Relaxed surfaces of NaBi2Sb3O11 (Pn-3)

Miller indices refer to the conventional cell with roughly a = 9.5 Å. A slab's termination, or an adsorbate's site, needn't be the most stable one. Unless it was free, the lattice is the bulk crystal's, which may come from another functional.

A (110) slab (16 Bi, 8 Na, 88 O and 24 Sb atoms), relaxed in r2SCAN with the first 58 atoms held:
136
Lattice="9.5258 0 0 0 13.4715 0 0 0 27.9637" pbc="T T F"
O 0.381 2.285 11.658
Sb 2.381 2.285 11.651
O 4.382 2.292 11.652
O 5.144 9.028 11.652
Sb 7.144 9.02 11.651
O 9.145 9.021 11.658
O 7.144 2.446 11.813
O 2.381 4.29 11.813
O 2.381 9.182 11.813
O 7.144 11.025 11.813
O 2.377 0.335 11.861
O 7.149 7.071 11.861
Na 0 0 12.735
Sb 5.612 3.368 12.735
Sb 8.676 3.368 12.735
Na 0 6.736 12.735
Sb 0.849 10.104 12.735
Sb 3.914 10.104 12.735
O 2.377 6.401 13.609
O 7.149 13.136 13.609
O 2.381 2.446 13.656
O 7.144 4.29 13.656
O 7.144 9.182 13.656
O 2.381 11.025 13.656
O 4.382 4.444 13.817
O 0.381 4.451 13.811
Sb 2.381 4.451 13.818
O 5.144 11.18 13.817
Sb 7.144 11.187 13.818
O 9.145 11.186 13.811
O 8.671 1.95 14.146
O 0.855 8.686 14.146
O 5.618 1.957 14.152
O 3.908 8.692 14.152
Bi 3.585 0 14.4
Bi 5.941 6.736 14.4
O 1.408 0 14.726
O 8.118 6.736 14.726
Sb 7.144 1.083 15.019
Sb 2.381 7.819 15.019
O 2.386 4.242 15.767
O 7.14 10.978 15.767
O 5.841 0 16.102
O 8.448 0 16.102
O 3.355 1.377 16.102
Bi 1.178 1.702 16.102
Na 4.763 3.368 16.102
Bi 8.348 5.034 16.102
O 6.171 5.359 16.102
O 1.078 6.736 16.102
O 3.685 6.736 16.102
O 6.171 8.112 16.102
Bi 8.348 8.438 16.102
Na 4.763 10.104 16.102
Bi 1.178 11.769 16.102
O 3.355 12.095 16.102
O 7.14 2.494 16.438
O 2.386 9.23 16.438
O 3.487 1.497 7.12
O 6.038 8.233 7.12
Bi 5.38 0.139 7.744
Bi 4.146 6.875 7.744
O 7.781 0.29 7.812
O 0.552 2.211 7.792
O 1.745 7.026 7.812
O 8.974 8.947 7.792
Sb 2.096 1.281 8.357
Sb 7.43 8.017 8.357
O 7.125 4.091 9.087
Bi 1.206 5.399 9.072
O 2.401 10.827 9.087
Bi 8.319 12.135 9.072
Bi 8.208 2.041 9.218
Bi 1.318 8.777 9.218
O 5.884 1.459 9.29
O 3.473 5.396 9.254
O 8.52 6.621 9.279
O 5.98 6.711 9.281
O 3.642 8.195 9.29
O 6.053 12.132 9.254
O 1.005 13.357 9.279
O 3.546 13.447 9.281
Na 4.765 3.448 9.451
Na 4.761 10.184 9.451
O 2.491 2.576 9.74
O 7.035 9.312 9.74
Sb 7.172 5.533 10.365
Sb 2.354 12.269 10.365
O 8.031 0.053 10.634
O 1.495 6.789 10.634
Bi 5.914 0.005 11.004
Bi 3.612 6.741 11.004
O 5.609 4.814 11.372
O 8.701 4.811 11.377
O 0.825 11.547 11.377
O 3.917 11.549 11.372
Sb 2.385 5.67 17.138
Sb 7.141 12.406 17.138
O 1.406 -0.001 17.501
O 8.12 6.735 17.501
Bi 3.575 0.018 17.802
Bi 5.951 6.754 17.802
O 3.906 4.781 18.024
O 5.62 11.517 18.024
O 0.905 4.767 18.08
O 8.621 11.503 18.08
Sb 7.165 2.202 18.413
O 7.222 4.217 18.426
Sb 2.361 8.938 18.413
O 2.304 10.953 18.426
O 5.13 2.245 18.494
O 4.396 8.981 18.494
O 7.209 0.282 18.598
O 9.24 2.164 18.578
O 2.317 7.018 18.598
O 0.286 8.9 18.578
O 2.451 2.344 18.7
O 7.075 9.08 18.7
Sb 3.964 3.489 19.446
Sb 5.562 10.225 19.446
Sb 0.916 3.421 19.456
Na 9.44 6.663 19.466
Sb 8.609 10.157 19.456
Na 0.085 13.399 19.466
O 7.196 2.493 20.394
Sb 7.207 4.447 20.377
O 2.33 9.229 20.394
Sb 2.319 11.183 20.377
O 7.285 6.284 20.513
O 2.241 13.02 20.513
O 2.436 4.021 20.569
O 9.23 4.343 20.62
O 5.205 4.352 20.611
O 7.09 10.757 20.569
O 0.296 11.079 20.62
O 4.321 11.088 20.611

A (111) slab (16 Bi, 8 Na, 88 O and 24 Sb atoms), relaxed in r2SCAN:
136
Lattice="13.4715 0 0 6.7358 11.6667 0 0 0 26.4416" pbc="T T F"
O 5.304 2.108 7.546
O 8.994 3.54 7.546
O 5.909 6.019 7.546
O 0 0 7.567
O 15.954 6.141 8.206
O 10.813 6.446 8.206
O 13.648 10.746 8.206
Sb 5.783 0.594 8.425
Sb 10.065 4.711 8.425
Sb 4.359 6.361 8.425
Bi 13.688 2.036 8.612
Bi 8.39 10.461 8.612
Bi 18.336 10.837 8.612
O 9.531 0.108 8.972
O 2.064 3.358 8.972
O 8.612 8.2 8.972
O 11.441 3.755 9.377
O 17.971 8.031 9.377
O 11.003 11.548 9.377
Bi 6.736 3.889 9.604
O 1.422 0.741 9.804
O 12.119 0.861 9.804
O 6.667 10.065 9.804
O 6.963 1.12 9.868
Sb 15.601 5.019 9.901
O 4.224 5.077 9.868
O 13.7 5.436 9.88
O 9.02 5.47 9.868
Sb 10.017 7.313 9.901
O 11.329 8.751 9.88
O 15.385 9.147 9.88
Sb 14.796 11.002 9.901
Na 10.115 1.859 10.469
Na 3.288 1.977 10.469
Na 6.804 7.83 10.469
Na 13.472 7.778 10.591
Sb 12.322 4.577 10.992
O 11.381 6.272 11.041
O 15.821 6.72 11.041
Sb 16.818 8.383 10.992
O 13.213 10.341 11.041
Sb 11.274 10.374 10.992
O 13.433 2.894 11.09
O 5.392 3.019 11.122
O 8.16 3.16 11.122
O 6.654 5.487 11.122
O 17.72 10.186 11.09
O 9.261 10.253 11.09
Bi 0 0 11.306
O 8.703 0.059 11.642
O 2.436 4.1 11.642
O 9.069 7.507 11.642
O 4.446 0.39 12.068
O 10.911 3.655 12.068
O 4.851 7.622 12.068
Bi 6.868 1.911 12.395
Bi 4.957 4.764 12.395
Bi 8.383 4.992 12.395
O 11.18 0.874 12.591
O 1.903 1.547 12.591
O 7.124 9.245 12.591
O 13.349 4.965 12.673
O 15.969 9.078 12.673
O 11.097 9.291 12.673
Sb 14.501 3.306 12.768
Sb 9.084 9.122 12.768
Sb 16.83 10.906 12.768
O 13.472 7.778 13.061
O 6.736 3.889 13.381
Sb 3.378 0.761 13.674
Sb 11.124 2.545 13.674
Sb 5.706 8.361 13.674
O 9.111 2.376 13.769
O 4.238 2.589 13.769
O 6.859 6.702 13.769
O 13.083 2.422 13.85
O 18.304 10.119 13.85
O 9.027 10.792 13.85
Bi 11.825 6.675 14.046
Bi 15.25 6.903 14.046
Bi 13.34 9.755 14.046
O 15.356 4.045 14.373
O 9.297 8.012 14.373
O 15.762 11.276 14.373
O 11.138 4.16 14.8
O 17.772 7.566 14.8
O 11.505 11.607 14.8
Bi 0 0 15.136
O 13.553 6.18 15.32
O 12.047 8.506 15.32
O 14.815 8.647 15.32
O 6.995 1.325 15.401
Sb 8.933 1.293 15.449
O 10.946 1.414 15.352
O 2.487 1.48 15.352
Sb 3.389 3.284 15.449
O 4.386 4.947 15.401
O 8.827 5.395 15.401
Sb 7.885 7.09 15.449
O 6.774 8.772 15.352
Na 6.736 3.889 15.85
Na 13.404 3.836 15.972
Na 16.919 9.69 15.972
Na 10.092 9.807 15.972
Sb 5.411 0.665 16.541
Sb 10.19 4.353 16.541
Sb 4.606 6.648 16.541
O 13.541 1.602 16.637
O 4.822 2.52 16.561
O 8.878 2.916 16.561
O 6.507 6.231 16.561
O 11.187 6.197 16.574
O 15.983 6.59 16.574
O 13.244 10.547 16.574
O 8.088 10.806 16.637
O 18.786 10.926 16.637
Bi 13.472 7.778 16.838
O 9.205 0.119 17.065
O 2.237 3.636 17.065
O 8.766 7.912 17.065
O 11.595 3.466 17.47
O 18.143 8.309 17.47
O 10.676 11.558 17.47
Bi 1.872 0.83 17.83
Bi 11.817 1.206 17.83
Bi 6.519 9.631 17.83
Sb 15.848 5.306 18.016
Sb 10.142 6.955 18.016
Sb 14.424 11.072 18.016
O 6.56 0.921 18.235
O 9.394 5.22 18.235
O 4.253 5.526 18.235
O 0 0 18.874
O 14.299 5.648 18.895
O 11.213 8.127 18.895
O 14.903 9.559 18.895

A (100) slab (16 Bi, 8 Na, 88 O and 24 Sb atoms), relaxed in r2SCAN with the first 80 atoms held:
136
Lattice="9.5258 0 0 0 9.5258 0 0 0 34.6339" pbc="T T F"
O 7.14 0.381 11.699
Sb 7.144 2.381 11.705
O 7.149 4.382 11.699
O 0.855 7.14 12.173
O 3.908 7.149 12.173
Na 4.763 0 12.554
Na 0 4.763 12.554
O 5.618 2.377 12.935
O 8.671 2.386 12.935
O 2.377 5.144 13.409
Sb 2.381 7.144 13.403
O 2.386 9.145 13.409
O 2.381 2.381 13.632
Bi 5.941 5.941 13.732
Bi 8.348 8.348 13.732
O 8.118 6.171 13.962
O 6.171 8.118 13.962
Sb 2.381 0.849 14.935
O 0.381 0.855 14.94
O 4.382 0.855 14.931
O 7.144 1.078 14.935
Sb 5.612 2.381 14.935
Sb 8.676 2.381 14.935
O 7.144 3.685 14.935
O 0.381 3.908 14.931
Sb 2.381 3.914 14.935
O 4.382 3.908 14.94
O 1.078 7.144 14.935
O 3.685 7.144 14.935
O 6.171 6.171 15.909
O 8.118 8.118 15.909
Bi 8.348 5.941 16.139
Bi 5.941 8.348 16.139
O 2.381 2.381 16.239
O 2.386 5.144 16.462
Sb 2.381 7.144 16.468
O 2.377 9.145 16.462
O 5.618 2.386 16.936
O 8.671 2.377 16.936
Na 0 0 17.317
Na 4.763 4.763 17.317
O 0.855 7.149 17.698
O 3.908 7.14 17.698
O 7.149 0.381 18.172
Sb 7.144 2.381 18.166
O 7.14 4.382 18.172
O 7.144 7.144 18.395
Bi 3.585 1.178 18.495
Bi 1.178 3.585 18.495
O 1.408 1.408 18.725
O 3.355 3.355 18.725
O 5.841 2.381 19.698
O 8.448 2.381 19.698
O 5.144 5.618 19.694
Sb 7.144 5.612 19.698
O 9.145 5.618 19.703
O 2.381 5.841 19.698
Sb 0.849 7.144 19.698
Sb 3.914 7.144 19.698
O 2.381 8.448 19.698
O 5.144 8.671 19.703
Sb 7.144 8.676 19.698
O 9.145 8.671 19.694
O 3.355 1.408 20.672
O 1.408 3.355 20.672
Bi 1.178 1.178 20.902
Bi 3.585 3.585 20.902
O 7.144 7.144 21.002
O 7.14 0.381 21.225
Sb 7.144 2.381 21.23
O 7.149 4.382 21.225
O 0.855 7.14 21.699
O 3.908 7.149 21.699
Na 4.763 0 22.08
Na 0 4.763 22.08
O 5.618 2.377 22.461
O 8.671 2.386 22.461
O 2.377 5.144 22.935
Sb 2.381 7.144 22.929
O 2.386 9.145 22.935
O 5.538 2.357 7.492
O 8.75 2.406 7.492
Na 9.379 0.252 7.928
Na 4.91 4.511 7.928
Sb 7.144 2.381 8.527
O 7.18 0.38 8.641
O 7.108 4.383 8.641
Bi 3.972 1.367 8.923
Bi 0.791 3.396 8.923
O 7.144 7.144 8.879
O 1.431 1.385 9.103
O 3.332 3.378 9.103
O 5.114 5.647 10.037
O 2.403 5.882 9.98
O 2.36 8.406 9.98
O 9.175 8.642 10.037
Sb 7.152 5.615 10.125
O 9.17 5.572 10.143
O 5.118 8.717 10.143
Sb 7.137 8.674 10.125
O 5.842 2.338 10.155
O 8.446 2.425 10.155
Sb 0.832 7.111 10.248
Sb 3.931 7.178 10.248
O 3.407 1.442 11.106
O 1.356 3.321 11.106
Bi 1.264 1.147 11.297
Bi 3.499 3.616 11.297
O 7.144 7.144 11.455
O 2.381 2.381 23.156
Bi 5.969 5.95 23.527
Bi 8.32 8.339 23.527
O 8.157 6.177 23.638
O 6.132 8.112 23.638
Sb 5.603 2.372 24.387
Sb 8.686 2.391 24.387
O 1.068 7.149 24.439
O 3.695 7.14 24.439
O 0.33 0.889 24.528
Sb 2.366 0.851 24.531
O 4.437 0.862 24.546
O 0.326 3.901 24.546
Sb 2.397 3.912 24.531
O 4.433 3.874 24.528
O 7.158 1.136 24.673
O 7.131 3.627 24.673
O 6.202 6.176 25.649
O 8.087 8.113 25.649
O 2.381 2.381 25.74
Bi 8.708 6.11 25.873
Bi 5.58 8.179 25.873
O 2.338 5.165 25.956
O 2.425 9.123 25.956
Sb 2.381 7.144 26.071
O 0.784 7.027 27.12
O 3.979 7.262 27.12
